Relaxed structures from a DFT study of these cases:
- the reaction O-H* + Ru(tmm)(CO)3 → O-Ru(CO)3(tmm·H)* (Ru(tmm)(CO)3 = tricarbonyl(trimethylenemethane)ruthenium) at a full inhibitor layer of (dimethylamino)trimethylsilane (bound by SiMe3(NMe2) + H* → SiC3H9* + C2H7N; 3.4 per nm²), less one molecule per cell, on amorphous TiO2 with 4.1 OH per nm²
- tricarbonyl(trimethylenemethane)ruthenium adsorbed on a full inhibitor layer of (dimethylamino)trimethylsilane (bound by SiMe3(NMe2) + H* → SiC3H9* + C2H7N; 3.4 per nm²), less one molecule per cell, on amorphous TiO2 with 4.1 OH per nm²
- the reaction Ru(tmm)(CO)3 → Ru(tmm)(CO)2* + CO (Ru(tmm)(CO)3 = tricarbonyl(trimethylenemethane)ruthenium) at a full inhibitor layer of (dimethylamino)trimethylsilane (bound by SiMe3(NMe2) + H* → SiC3H9* + C2H7N; 3.4 per nm²), less one molecule per cell, on amorphous TiO2 with 4.1 OH per nm²
- the reaction Ru(tmm)(CO)3 → Ru(tmm)(CO)2* + CO (Ru(tmm)(CO)3 = tricarbonyl(trimethylenemethane)ruthenium) at a full inhibitor layer of (dimethylamino)trimethylsilane (bound by SiMe3(NMe2) + H* → SiC3H9* + C2H7N; 3.4 per nm²) on amorphous TiO2 with 4.1 OH per nm²
- tricarbonyl(trimethylenemethane)ruthenium adsorbed on a full inhibitor layer of (dimethylamino)trimethylsilane (bound by SiMe3(NMe2) + H* → SiC3H9* + C2H7N; 3.4 per nm²) on amorphous TiO2 with 4.1 OH per nm²

They can include metastable forms and reference structures, such as a clean host or a free molecule. Learned potentials proposed many of the starting structures, and made any amorphous part.

A slab (C19H44O78RuSi4Ti36), relaxed in r2SCAN+rVV10 with the first 47 atoms held:
182
Lattice="13 0 0 -6.5 11.2583 0 0 0 32.5" pbc="T T F"
O 7.145 3.862 6
O -3.152 5.491 6.403
O 4.19 3.112 6.476
O 3.922 0.177 6.751
Ti 8.773 4.061 6.781
O -2.293 8.465 6.923
O 9.6 2.466 7.042
Ti 5.65 3.967 7.07
Ti -2.344 6.75 7.476
Ti 3.905 1.723 7.724
O 5.365 5.664 7.66
Ti -2.189 10.043 7.885
O -0.652 6.258 7.987
Ti 9.406 1.253 8.396
O 8.118 4.448 8.43
O 4.618 8.38 8.356
O 4.009 11.092 8.418
O 5.609 2.754 8.466
O 7.615 0.843 8.588
O 2.293 1.978 8.579
O -0.467 9.516 8.633
O -3.709 9.711 8.83
Ti 5.281 6.845 9.042
O 4.681 0.531 9.054
O -3.212 6.684 9.059
O 7.301 7.459 9.077
O 1.489 4.777 9.332
O 6.505 10.214 9.358
Ti 4.756 9.804 9.48
Ti 6.247 1.338 9.596
Ti 8.244 5.801 9.605
Ti 0.101 5.889 9.558
Ti -5.105 9.102 9.731
O 9.809 2.031 9.945
O 3.756 6.204 9.909
Ti 1.299 1.832 10.098
Ti 0.307 9.35 10.187
O 2.165 9.78 10.227
O -0.526 1.768 10.281
O 6.402 5.481 10.282
O 0.693 7.411 10.531
Ti 2.87 4.807 10.566
O -1.097 5.112 10.661
O 4.293 3.589 10.766
O 5.373 8.192 10.752
O -0.17 11.157 10.923
O 1.778 0.325 10.963
O 6.783 2.58 11.076
O 8.893 5.034 11.149
Ti 10.978 1.406 11.199
O 1.809 3.079 11.337
O -1.371 8.97 11.255
O 4.433 10.676 11.294
Ti 5.807 4.249 11.446
O -4.348 8.796 11.43
Ti -2.461 4.937 11.825
Ti 2.682 10.116 11.956
O 8.864 0.71 12.073
O 10.745 3.059 12.096
O 1.92 5.509 12.094
Ti 1.491 7.292 12.307
Ti 5.076 7.478 12.339
Ti -2.774 8.589 12.331
O 4.642 5.576 12.42
O 3.115 8.078 12.362
O 0.936 9.356 12.441
O -2.438 6.756 12.528
Ti 7.563 1.826 12.643
Ti 2.14 0.045 12.705
Ti -0.701 10.484 12.656
O -2.666 10.669 12.714
O 6.819 6.977 12.911
O 11.82 1.173 13.117
Ti 1.783 3.359 13.191
O 6.253 3.903 13.343
O 6.401 0.711 13.509
O -5.674 10.292 13.489
O 2.052 1.608 13.577
O 5.381 8.857 13.567
O 8.503 2.784 13.842
O -2.299 4.712 13.777
Ti -1.55 2.973 13.899
O 0.172 3.643 13.927
O 0.544 6.948 13.94
Ti 7.32 8.344 13.949
O -1.247 9.131 13.917
Ti 5.361 10.755 13.887
H 0.241 6.032 14.047
O 3.432 10.435 13.958
O -3.797 8.156 14.057
O 3.185 3.981 14.189
Ti 4.735 4.849 14.197
Ti -2.987 6.405 14.399
O 4.484 6.483 14.931
Ti 7.601 3.975 14.954
O 8.463 5.538 14.998
Ti -0.484 8.306 15.301
O 10.857 2.459 15.515
O -1.647 6.773 15.469
O 1.225 9.058 15.458
H 2.48 0.228 15.6
Ti 2.727 9.99 15.614
O 5.756 11.078 15.582
O 6.838 8.071 15.674
H 4.592 1.387 15.846
O 5.79 4.189 15.769
H -4.324 9.799 16.072
H 0.737 2.478 16.214
Ti 5.156 7.617 16.2
O 3.954 8.934 16.441
C -4.432 10.838 16.377
O 9.007 0.289 16.522
O 8.164 3.123 16.467
H 6.185 1.203 16.584
C 5.176 1.59 16.747
Ti 9.556 2.009 16.717
H 2.757 3.675 16.654
Si 0.344 0.124 16.825
O -1.152 8.97 16.849
C 0.443 1.953 17.126
Si 5.186 3.405 17.151
H -3.8 10.981 17.259
C 3.448 4.029 17.418
H 3.412 5.12 17.43
H -3.766 7.229 17.411
H -0.487 2.387 17.485
H 4.735 1.01 17.562
H -0.915 6.019 17.834
O 5.333 6.769 17.782
H 1.218 2.135 17.876
H -4.126 8.792 18.137
C -3.502 7.903 18.23
Si -1.686 8.325 18.278
H 6.282 9.419 18.272
C 6.198 10.507 18.338
O 10.188 2.247 18.382
H 3.085 3.675 18.388
H 4.75 6.883 18.544
H 5.147 10.756 18.505
H 6.682 4.766 18.564
C -0.7 6.765 18.603
H 0.378 6.953 18.593
C 6.222 3.781 18.651
H 7.011 3.042 18.787
H 1.699 8.698 19.029
H 9.817 5.11 19.108
H -3.779 7.405 19.164
H -6.233 10.823 19.217
H -1.961 10.518 19.375
H 5.591 3.781 19.545
H -0.286 3.717 19.588
H -0.951 6.331 19.573
H 2.499 6.424 19.59
C -1.402 9.607 19.606
H 2.607 10.173 19.638
C 2.464 9.1 19.681
H -0.348 9.88 19.7
Si 10.406 2.855 19.907
C 9.606 4.533 20.011
C 3.569 8.27 20.037
H 8.522 4.462 20.111
H -0.257 2.044 20.155
C 3.258 6.879 20.216
C -0.769 3.003 20.259
H 4.025 6.213 20.597
H -1.745 9.245 20.578
H 8.57 1.486 20.856
H 9.99 5.097 20.865
C 4.465 8.814 21.008
H 4.662 9.878 20.995
H 10.132 0.691 21.076
C 9.622 1.657 21.099
H -0.621 3.355 21.284
H 5.262 8.188 21.391
Ru 2.431 8.257 21.778
O -0.401 7.121 21.949
C 0.65 7.565 21.861
H 9.667 2.026 22.127
C 2.009 9.87 22.716
C 3.063 7.303 23.307
O 1.748 10.827 23.284
O 3.481 6.722 24.199

A slab (C19H44O78RuSi4Ti36), relaxed in r2SCAN+rVV10 with the first 47 atoms held:
182
Lattice="13 0 0 -6.5 11.2583 0 0 0 32.5" pbc="T T F"
O 7.145 3.862 6
O -3.152 5.491 6.403
O 4.19 3.112 6.476
O 3.922 0.177 6.751
Ti 8.773 4.061 6.781
O -2.293 8.465 6.923
O 9.6 2.466 7.042
Ti 5.65 3.967 7.07
Ti -2.344 6.75 7.476
Ti 3.905 1.723 7.724
O 5.365 5.664 7.66
Ti -2.189 10.043 7.885
O -0.652 6.258 7.987
Ti 9.406 1.253 8.396
O 8.118 4.448 8.43
O 4.618 8.38 8.356
O 4.009 11.092 8.418
O 5.609 2.754 8.466
O 7.615 0.843 8.588
O 2.293 1.978 8.579
O -0.467 9.516 8.633
O -3.709 9.711 8.83
Ti 5.281 6.845 9.042
O 4.681 0.531 9.054
O -3.212 6.684 9.059
O 7.301 7.459 9.077
O 1.489 4.777 9.332
O 6.505 10.214 9.358
Ti 4.756 9.804 9.48
Ti 6.247 1.338 9.596
Ti 8.244 5.801 9.605
Ti 0.101 5.889 9.558
Ti -5.105 9.102 9.731
O 9.809 2.031 9.945
O 3.756 6.204 9.909
Ti 1.299 1.832 10.098
Ti 0.307 9.35 10.187
O 2.165 9.78 10.227
O -0.526 1.768 10.281
O 6.402 5.481 10.282
O 0.693 7.411 10.531
Ti 2.87 4.807 10.566
O -1.097 5.112 10.661
O 4.293 3.589 10.766
O 5.373 8.192 10.752
O -0.17 11.157 10.923
O 1.778 0.325 10.963
O 6.779 2.58 11.081
O 8.9 5.037 11.15
Ti 10.978 1.407 11.201
O -1.377 8.968 11.243
O 1.811 3.075 11.343
O 4.432 10.68 11.288
Ti 5.804 4.252 11.449
O -4.347 8.8 11.428
Ti -2.457 4.939 11.833
Ti 2.683 10.114 11.955
O 8.865 0.712 12.076
O 10.743 3.059 12.105
O 1.922 5.513 12.088
Ti 1.486 7.287 12.305
Ti 5.068 7.484 12.34
Ti -2.77 8.584 12.328
O 4.635 5.581 12.417
O 3.112 8.082 12.364
O 0.933 9.361 12.436
O -2.438 6.754 12.537
Ti 7.563 1.825 12.646
Ti -0.701 10.488 12.647
Ti 2.137 0.028 12.704
O -2.665 10.668 12.713
O 6.808 6.967 12.923
O 11.835 1.169 13.115
Ti 1.787 3.329 13.198
O 6.241 3.913 13.351
O 6.399 0.709 13.509
O -5.668 10.275 13.503
O 2.049 1.583 13.594
O 5.382 8.857 13.574
O 8.491 2.793 13.844
O -2.278 4.72 13.792
Ti -1.542 2.972 13.902
O 0.182 3.635 13.936
O 0.512 6.925 13.913
O -1.253 9.114 13.888
O 3.445 10.438 13.944
Ti 5.378 10.757 13.896
H 0.23 6.002 14.024
Ti 7.31 8.323 13.972
O -3.806 8.148 14.057
O 3.194 3.961 14.177
Ti 4.722 4.862 14.195
Ti -2.984 6.41 14.416
O 4.428 6.493 14.93
Ti 7.585 3.988 14.955
O 8.466 5.539 14.996
Ti -0.493 8.31 15.279
O 1.258 8.991 15.407
O 10.851 2.434 15.503
O -1.668 6.81 15.514
Ti 2.719 9.973 15.582
O 5.773 11.075 15.593
H -3.971 11.193 15.644
H 4.509 1.483 15.739
O 6.808 8.026 15.69
O 5.778 4.237 15.782
H 0.82 2.453 16.216
Ti 5.115 7.604 16.208
H -4.42 9.617 16.331
O 3.961 8.964 16.449
O 8.938 0.273 16.467
H 6.07 1.209 16.519
O 8.147 3.124 16.46
C -4.452 10.695 16.487
H 2.716 3.83 16.599
C 5.072 1.631 16.665
Ti 9.521 1.98 16.673
Si 0.351 0.108 16.848
O -1.083 9.136 16.776
C 0.492 1.938 17.122
Si 5.123 3.431 17.133
H 4.579 1.04 17.441
C 3.399 4.083 17.408
H -3.83 10.908 17.362
H -0.444 2.388 17.45
H 3.397 5.165 17.541
O 5.223 6.795 17.819
H 1.247 2.114 17.893
H 1.006 7.209 17.897
H -0.528 6.342 17.979
O 10.152 2.172 18.34
H 3.006 3.642 18.329
H 6.151 9.467 18.304
C 0.056 7.144 18.44
Si -0.89 8.765 18.373
C 6.16 10.557 18.377
H 7.08 3.193 18.634
H 4.73 7.048 18.613
H -3.174 7.844 18.596
H 5.144 10.913 18.571
C 6.132 3.726 18.666
H 1.022 10.32 18.673
H 6.332 4.791 18.798
H -2.417 5.177 19.058
H 3.929 9.107 19.094
H -0.495 11.077 19.147
H 8.861 4.832 19.207
C -2.563 8.551 19.162
H -3.109 9.496 19.212
C 0.072 10.143 19.183
H -6.214 10.823 19.235
H 2.506 7.984 19.38
H 5.563 3.376 19.532
H 0.284 6.836 19.465
C 9.834 4.675 19.676
Si 10.231 2.863 19.843
C 3.318 8.564 19.803
H -0.308 3.186 19.893
H -2.474 8.165 20.181
H 0.288 9.924 20.233
O 7.282 7.444 20.309
H -0.746 1.581 20.484
C -1.036 2.635 20.493
H 7.984 2.123 20.594
H 9.82 5.176 20.648
C 6.212 7.45 20.71
O 3.507 4.669 20.841
H 9.209 0.9 20.94
C 9.01 1.975 20.938
H 4.961 10.281 21.005
C 3.898 5.723 21.055
C 3.144 9.106 21.116
H -0.96 2.992 21.524
Ru 4.442 7.514 21.455
H 1.593 7.681 21.629
C 4.298 9.743 21.67
H 9.072 2.329 21.97
C 2.409 8.277 22.019
H 4.263 10.084 22.697
H 2.33 8.575 23.057
C 5.019 7.152 23.238
O 5.333 6.967 24.322

A slab (C12H38O75Si4Ti36), relaxed in r2SCAN+rVV10 with the first 47 atoms held:
165
Lattice="13 0 0 -6.5 11.2583 0 0 0 30" pbc="T T F"
O 7.145 3.862 6
O -3.152 5.491 6.403
O 4.19 3.112 6.476
O 3.922 0.177 6.751
Ti 8.773 4.061 6.781
O -2.293 8.465 6.923
O 9.6 2.466 7.042
Ti 5.65 3.967 7.07
Ti -2.344 6.75 7.475
Ti 3.905 1.723 7.724
O 5.365 5.664 7.66
Ti -2.189 10.043 7.885
O -0.652 6.258 7.987
Ti 9.406 1.253 8.396
O 8.118 4.448 8.43
O 4.618 8.38 8.356
O 4.009 11.092 8.418
O 5.609 2.754 8.466
O 7.615 0.843 8.588
O 2.293 1.978 8.579
O -0.467 9.516 8.633
O -3.709 9.711 8.83
Ti 5.281 6.845 9.042
O 4.681 0.531 9.054
O -3.212 6.684 9.059
O 7.301 7.459 9.077
O 1.489 4.777 9.332
O 6.505 10.214 9.357
Ti 4.756 9.804 9.48
Ti 6.247 1.338 9.596
Ti 8.244 5.801 9.605
Ti 0.101 5.889 9.558
Ti -5.105 9.102 9.731
O 9.809 2.031 9.945
O 3.756 6.204 9.909
Ti 1.299 1.832 10.098
Ti 0.307 9.35 10.187
O 2.165 9.78 10.227
O -0.526 1.768 10.281
O 6.402 5.481 10.282
O 0.693 7.411 10.531
Ti 2.87 4.807 10.566
O -1.097 5.112 10.661
O 4.293 3.589 10.766
O 5.373 8.192 10.752
O -0.17 11.157 10.923
O 1.778 0.325 10.963
O 6.781 2.581 11.076
Ti 10.976 1.407 11.202
O 8.901 5.04 11.151
O -1.377 8.964 11.244
O 1.812 3.072 11.346
O 4.435 10.677 11.291
Ti 5.804 4.251 11.446
O -4.346 8.81 11.433
Ti -2.455 4.943 11.835
Ti 2.685 10.111 11.955
O 8.874 0.712 12.071
O 10.747 3.062 12.103
O 1.919 5.516 12.084
Ti 1.485 7.284 12.306
Ti 5.066 7.479 12.334
Ti -2.765 8.585 12.332
O 4.63 5.577 12.416
O 3.111 8.078 12.36
O 0.933 9.363 12.436
O -2.437 6.756 12.544
Ti 7.569 1.823 12.635
Ti 2.136 0.014 12.7
Ti -0.696 10.488 12.652
O -2.662 10.669 12.714
O 6.807 6.958 12.918
O 11.829 1.167 13.12
Ti 1.785 3.308 13.201
O 6.238 3.909 13.347
O 6.41 0.708 13.51
O -5.672 10.268 13.507
O 2.047 1.565 13.601
O 5.381 8.848 13.564
O 8.496 2.805 13.82
O -2.269 4.725 13.793
Ti -1.544 2.97 13.9
O 0.181 3.623 13.937
O 0.514 6.933 13.919
O -1.254 9.113 13.891
O 3.441 10.425 13.942
Ti 5.372 10.747 13.888
H 0.231 6.011 14.032
Ti 7.306 8.314 13.967
O -3.812 8.141 14.064
O 3.189 3.949 14.176
Ti 4.716 4.853 14.19
Ti -2.983 6.409 14.426
Ti 7.579 3.977 14.944
O 4.426 6.472 14.949
O 8.473 5.523 15.005
Ti -0.495 8.321 15.293
O 1.257 9.004 15.415
O 10.837 2.442 15.501
O -1.667 6.82 15.527
H 4.352 1.531 15.627
Ti 2.739 9.955 15.591
O 5.738 11.038 15.593
O 6.798 8.001 15.683
H -4.046 10.939 15.725
O 5.766 4.216 15.774
H 0.964 2.295 16.136
Ti 5.124 7.57 16.231
H 5.914 1.159 16.368
O 8.116 3.08 16.435
O 8.993 0.248 16.501
C 4.936 1.613 16.549
O 3.952 8.91 16.457
H 2.662 3.86 16.609
H -4.552 9.467 16.574
C -4.549 10.555 16.615
Ti 9.52 1.977 16.678
O -1.068 9.173 16.78
Si 0.276 0.059 16.887
C 0.529 1.89 17.053
Si 5.07 3.388 17.088
H 4.43 1.008 17.307
H -0.388 2.435 17.267
C 3.375 4.107 17.394
H 3.41 5.192 17.495
H -3.926 10.846 17.465
O 5.295 6.758 17.847
H 1.238 2.074 17.864
H -2.524 5.325 17.861
H 1.165 7.492 18.121
H -0.341 6.566 18.221
O 10.146 2.27 18.335
H 2.989 3.702 18.334
H 8.82 5.098 18.424
Si -0.785 9.005 18.399
H 5.95 9.523 18.404
C 5.973 10.614 18.413
H 1.133 10.584 18.469
H 4.951 10.98 18.534
H 6.982 2.965 18.616
C 6.086 3.583 18.634
H 4.738 6.924 18.612
C 0.197 7.426 18.629
C 9.866 5.091 18.739
H 6.38 4.625 18.773
H -3.098 8.209 18.778
H 6.134 0.135 18.913
C 0.197 10.463 19.02
H -0.212 3.862 19.2
C -2.422 8.901 19.286
H -2.912 9.876 19.325
H 6.548 10.922 19.292
H 5.479 3.286 19.495
Si 10.351 3.454 19.483
H -2.994 5.9 19.46
H 0.394 7.221 19.685
C -0.856 3.486 19.997
H 0.44 10.34 20.079
H -0.505 2.487 20.27
H -2.29 8.556 20.315
H 8.225 3.009 20.678
C 9.283 3.017 20.946
H -0.725 4.136 20.866
H 9.54 2.027 21.329
H 9.417 3.736 21.757

A slab (C12H38O75Si4Ti36), relaxed in r2SCAN+rVV10 with the first 47 atoms held:
165
Lattice="13 0 0 -6.5 11.2583 0 0 0 30" pbc="T T F"
O 7.145 3.862 6
O -3.152 5.491 6.403
O 4.19 3.112 6.476
O 3.922 0.177 6.751
Ti 8.773 4.061 6.781
O -2.293 8.465 6.923
O 9.6 2.466 7.042
Ti 5.65 3.967 7.07
Ti -2.344 6.75 7.475
Ti 3.905 1.723 7.724
O 5.365 5.664 7.66
Ti -2.189 10.043 7.885
O -0.652 6.258 7.987
Ti 9.406 1.253 8.396
O 8.118 4.448 8.43
O 4.618 8.38 8.356
O 4.009 11.092 8.418
O 5.609 2.754 8.466
O 7.615 0.843 8.588
O 2.293 1.978 8.579
O -0.467 9.516 8.633
O -3.709 9.711 8.83
Ti 5.281 6.845 9.042
O 4.681 0.531 9.054
O -3.212 6.684 9.059
O 7.301 7.459 9.077
O 1.489 4.777 9.332
O 6.505 10.214 9.357
Ti 4.756 9.804 9.48
Ti 6.247 1.338 9.596
Ti 8.244 5.801 9.605
Ti 0.101 5.889 9.558
Ti -5.105 9.102 9.731
O 9.809 2.031 9.945
O 3.756 6.204 9.909
Ti 1.299 1.832 10.098
Ti 0.307 9.35 10.187
O 2.165 9.78 10.227
O -0.526 1.768 10.281
O 6.402 5.481 10.282
O 0.693 7.411 10.531
Ti 2.87 4.807 10.566
O -1.097 5.112 10.661
O 4.293 3.589 10.766
O 5.373 8.192 10.752
O -0.17 11.157 10.923
O 1.778 0.325 10.963
O 6.78 2.581 11.08
Ti 10.977 1.406 11.201
O 8.9 5.041 11.151
O -1.378 8.965 11.244
O 1.812 3.075 11.343
O 4.434 10.678 11.288
Ti 5.802 4.253 11.448
O -4.351 8.8 11.435
Ti -2.457 4.944 11.834
Ti 2.687 10.107 11.956
O 8.878 0.708 12.073
O 10.747 3.063 12.101
O 1.917 5.511 12.088
Ti 1.481 7.285 12.307
Ti 5.065 7.48 12.334
Ti -2.767 8.585 12.33
O 4.628 5.578 12.414
O 3.11 8.076 12.363
O 0.933 9.359 12.434
O -2.439 6.756 12.545
Ti 7.571 1.817 12.632
Ti 2.142 0.036 12.704
Ti -0.697 10.487 12.653
O -2.662 10.67 12.716
O 6.811 6.963 12.91
O 11.829 1.171 13.118
Ti 1.782 3.334 13.197
O 6.23 3.915 13.354
O 6.412 0.705 13.51
O 5.391 8.864 13.543
O -5.662 10.286 13.508
O 2.057 1.589 13.598
O 8.489 2.81 13.814
O -2.28 4.724 13.793
Ti -1.546 2.973 13.898
O 0.176 3.635 13.933
O 0.509 6.93 13.916
Ti 7.316 8.331 13.938
O -1.253 9.116 13.893
O 3.444 10.422 13.948
Ti 5.37 10.755 13.894
H 0.224 6.009 14.029
O -3.809 8.144 14.063
O 3.179 3.974 14.186
Ti 4.715 4.862 14.191
Ti -2.988 6.406 14.427
Ti 7.57 3.975 14.944
O 4.452 6.489 14.935
O 8.466 5.522 15.02
Ti -0.494 8.32 15.295
O 1.256 8.998 15.415
O 10.833 2.443 15.497
O -1.674 6.817 15.526
H 4.195 1.606 15.554
Ti 2.743 9.946 15.6
O 5.744 11.05 15.596
O 6.806 8.029 15.661
O 5.759 4.22 15.788
H -4.058 10.856 15.779
H 1.109 2.266 16.15
H 5.768 1.169 16.234
Ti 5.153 7.584 16.222
O 8.107 3.069 16.429
O 9.001 0.246 16.504
C 4.806 1.637 16.462
O 3.952 8.908 16.463
H 2.687 4.213 16.607
Ti 9.518 1.974 16.675
H -4.609 9.434 16.678
C -4.578 10.522 16.679
O -1.072 9.168 16.78
Si 0.264 0.08 16.904
C 0.576 1.906 17.033
Si 5.014 3.382 17.069
H 4.31 1.014 17.21
H -0.332 2.494 17.153
C 3.382 4.199 17.445
H -3.955 10.832 17.524
H 3.539 5.218 17.8
O 5.419 6.768 17.824
H 1.218 2.085 17.899
H -2.672 5.389 17.857
H 6.3 6.455 18.056
H 1.168 7.489 18.095
O 10.138 2.292 18.331
H 2.905 3.643 18.257
H -0.341 6.578 18.272
H 8.684 5.003 18.367
Si -0.768 9.019 18.399
H 5.801 9.612 18.431
C 5.913 10.698 18.43
H 6.967 2.895 18.545
H 1.164 10.582 18.484
H 4.92 11.138 18.549
C 6.019 3.42 18.638
C 0.217 7.446 18.636
C 9.716 5.096 18.715
H 6.149 0.166 18.792
H -3.076 8.223 18.798
H 6.209 4.435 18.991
C 0.199 10.5 18.987
H -0.28 3.956 19.105
C -2.396 8.91 19.306
H 6.506 10.97 19.308
H 5.428 2.924 19.415
H -3.239 5.908 19.446
H -2.888 9.884 19.363
Si 10.306 3.492 19.465
H 0.452 7.269 19.688
C -0.897 3.618 19.94
H 0.382 10.439 20.064
H -0.51 2.652 20.274
H -2.25 8.553 20.329
H 8.221 2.937 20.683
H -0.768 4.332 20.758
C 9.277 3.024 20.946
H 9.601 2.064 21.354
H 9.366 3.771 21.738

A slab (C19H44O78RuSi4Ti36), relaxed in r2SCAN+rVV10 with the first 47 atoms held:
182
Lattice="13 0 0 -6.5 11.2583 0 0 0 32.5" pbc="T T F"
O 7.145 3.862 6
O -3.152 5.491 6.403
O 4.19 3.112 6.476
O 3.922 0.177 6.751
Ti 8.773 4.061 6.781
O -2.293 8.465 6.923
O 9.6 2.466 7.042
Ti 5.65 3.967 7.07
Ti -2.344 6.75 7.476
Ti 3.905 1.723 7.724
O 5.365 5.664 7.66
Ti -2.189 10.043 7.885
O -0.652 6.258 7.987
Ti 9.406 1.253 8.396
O 8.118 4.448 8.43
O 4.618 8.38 8.356
O 4.009 11.092 8.418
O 5.609 2.754 8.466
O 7.615 0.843 8.588
O 2.293 1.978 8.579
O -0.467 9.516 8.633
O -3.709 9.711 8.83
Ti 5.281 6.845 9.042
O 4.681 0.531 9.054
O -3.212 6.684 9.059
O 7.301 7.459 9.077
O 1.489 4.777 9.332
O 6.505 10.214 9.358
Ti 4.756 9.804 9.48
Ti 6.247 1.338 9.596
Ti 8.244 5.801 9.605
Ti 0.101 5.889 9.558
Ti -5.105 9.102 9.731
O 9.809 2.031 9.945
O 3.756 6.204 9.909
Ti 1.299 1.832 10.098
Ti 0.307 9.35 10.187
O 2.165 9.78 10.227
O -0.526 1.768 10.281
O 6.402 5.481 10.282
O 0.693 7.411 10.531
Ti 2.87 4.807 10.566
O -1.097 5.112 10.661
O 4.293 3.589 10.766
O 5.373 8.192 10.752
O -0.17 11.157 10.923
O 1.778 0.325 10.963
O 6.785 2.58 11.073
Ti 10.978 1.413 11.201
O 8.899 5.045 11.153
O 1.813 3.074 11.34
O -1.373 8.971 11.269
O 4.433 10.684 11.293
Ti 5.81 4.247 11.446
O -4.344 8.791 11.426
Ti -2.457 4.946 11.834
Ti 2.68 10.121 11.959
O 8.857 0.714 12.078
O 10.735 3.067 12.104
O 1.917 5.511 12.089
Ti 1.487 7.287 12.308
Ti 5.072 7.474 12.332
Ti -2.782 8.587 12.342
O 4.636 5.571 12.425
O 3.11 8.071 12.363
O 0.934 9.358 12.441
O -2.431 6.759 12.549
Ti 2.135 0.033 12.707
Ti 7.558 1.836 12.652
Ti -0.7 10.477 12.655
O -2.67 10.66 12.73
O 6.803 6.953 12.929
O 11.828 1.184 13.108
Ti 1.783 3.334 13.193
O 6.277 3.898 13.332
O 6.396 0.716 13.499
O 5.386 8.859 13.531
O -5.662 10.276 13.504
O 2.037 1.585 13.6
O -2.294 4.719 13.794
O 8.509 2.757 13.882
Ti -1.545 2.981 13.904
O 0.173 3.65 13.924
O 0.528 6.931 13.939
O -1.244 9.137 13.94
O 3.454 10.423 13.937
Ti 5.371 10.757 13.858
H 0.229 6.012 14.037
Ti 7.289 8.319 13.975
O -3.816 8.147 14.064
O 3.192 3.952 14.168
Ti 4.736 4.841 14.19
Ti -2.996 6.41 14.421
Ti 7.6 3.952 14.971
O 8.451 5.525 15.001
O 4.474 6.4 15.028
Ti -0.463 8.294 15.299
H 4.064 1.535 15.42
O 1.268 9.033 15.399
O 10.885 2.469 15.533
O -1.675 6.807 15.512
O 5.757 11.104 15.549
Ti 2.763 9.96 15.6
O 6.778 8.047 15.682
O 5.772 4.097 15.76
H -3.994 10.889 15.814
H 5.643 1.062 16.063
H 1.117 2.376 16.104
C 4.688 1.533 16.317
Ti 5.133 7.539 16.335
O 9.024 0.291 16.471
O 8.194 3.137 16.501
H 2.68 4.213 16.545
O 3.93 8.91 16.492
H -4.669 9.461 16.603
Ti 9.574 1.998 16.713
C -4.581 10.544 16.667
Si 0.282 0.163 16.834
O -0.979 9.033 16.878
C 0.633 1.978 16.997
Si 4.96 3.245 16.977
H 4.205 0.898 17.062
H -0.255 2.574 17.205
H 7.831 7.121 17.302
C 3.392 4.176 17.367
H -3.993 10.778 17.561
H 3.641 5.2 17.656
H 1.335 2.102 17.827
H 8.023 5.443 17.857
O 5.413 6.83 17.9
H -3.662 6.61 18.032
H 1.737 7.809 17.966
C 8.25 6.486 18.078
H 2.896 3.705 18.22
H 0.422 6.638 18.151
H 5.659 9.733 18.189
C 5.862 10.795 18.313
H 1.09 10.901 18.298
H 11.403 0.045 18.424
O 10.211 2.177 18.396
Si -0.442 8.944 18.434
H 6.84 2.555 18.453
C 5.959 3.188 18.541
C 0.835 7.575 18.539
H 6.273 4.199 18.798
H 5.998 0.105 18.904
H 7.607 8.95 18.915
C 0.268 10.589 18.945
H 6.431 10.931 19.234
H -2.741 9.165 19.328
H 5.335 2.811 19.356
H -1.223 4.684 19.356
H 10.06 5.077 19.356
C 7.822 6.891 19.447
H -2.189 7.489 19.442
H 1.132 7.392 19.576
C -1.88 8.53 19.552
C 7.51 8.246 19.729
C 4.241 8.481 19.808
O 3.428 9.278 19.839
Si 10.437 2.701 19.943
C -2.167 4.521 19.884
Ru 5.572 7.107 19.964
H 0.642 10.543 19.972
H 7.628 4.873 20.142
H -0.211 1.931 20.177
C 4.326 5.678 20.324
C 7.532 5.916 20.412
H 7.993 2.733 20.462
H -1.612 8.686 20.601
O 3.621 4.847 20.66
H 7.714 8.653 20.714
C 11.869 1.826 20.756
H 11.675 0.763 20.901
C 8.894 2.325 20.922
H -2.068 4.947 20.886
H 8.757 1.243 20.987
H 7.655 6.129 21.467
H -0.957 2.272 21.74
C 5.684 7.482 21.786
H 8.964 2.715 21.942
O 5.746 7.738 22.9
